Relaxed structures: Im-3m Nb(110) on Pbcn MgNb2O6(100)

11 cells of Nb(110) on 3 of MgNb2O6(100), with [1-13] along [010]; the film is strained by +4.0% and −2.6% in the plane and −0.7% along its normal. The learned potential PET-MAD placed the film on the substrate, for up to three pairs of terminations. DFT then relaxed up to 6 Å on each side of the interface, with the rest of the substrate held and the rest of the film rigid, and the same atoms of each slab alone.

The strained slab of Im-3m Nb(110) alone (Nb55), relaxed in r2SCAN+rVV10:
55
Lattice="0 5.6844 0 -15.043 0 0 0 0 22.4" pbc="T T F"
Nb -1.083 0.273 6.633
Nb -13.391 0.79 6.633
Nb -10.656 1.307 6.633
Nb -7.921 1.824 6.633
Nb -5.186 2.341 6.633
Nb -2.451 2.857 6.633
Nb -14.759 3.374 6.633
Nb -12.024 3.891 6.633
Nb -9.288 4.407 6.633
Nb -6.553 4.924 6.633
Nb -3.818 5.441 6.633
Nb -8.604 0.275 8.867
Nb -5.869 0.791 8.867
Nb -3.134 1.308 8.867
Nb -0.399 1.825 8.867
Nb -12.707 2.342 8.867
Nb -9.972 2.858 8.867
Nb -7.237 3.375 8.867
Nb -4.502 3.892 8.867
Nb -1.766 4.409 8.867
Nb -14.074 4.926 8.867
Nb -11.339 5.442 8.867
Nb -1.082 0.275 11.199
Nb -13.39 0.792 11.199
Nb -10.655 1.309 11.199
Nb -7.92 1.826 11.199
Nb -5.184 2.342 11.199
Nb -2.449 2.859 11.199
Nb -14.757 3.376 11.199
Nb -12.022 3.893 11.199
Nb -9.287 4.41 11.199
Nb -6.552 4.926 11.199
Nb -3.817 5.443 11.199
Nb -8.605 0.275 13.534
Nb -5.87 0.791 13.534
Nb -3.135 1.308 13.534
Nb -0.4 1.825 13.534
Nb -12.708 2.342 13.534
Nb -9.973 2.858 13.534
Nb -7.238 3.375 13.534
Nb -4.503 3.892 13.534
Nb -1.768 4.409 13.534
Nb -14.075 4.925 13.534
Nb -11.34 5.442 13.534
Nb -1.086 0.272 15.747
Nb -13.393 0.789 15.747
Nb -10.658 1.306 15.747
Nb -7.923 1.823 15.747
Nb -5.188 2.339 15.747
Nb -2.453 2.856 15.747
Nb -14.761 3.373 15.747
Nb -12.026 3.89 15.747
Nb -9.291 4.406 15.747
Nb -6.556 4.923 15.747
Nb -3.821 5.44 15.747
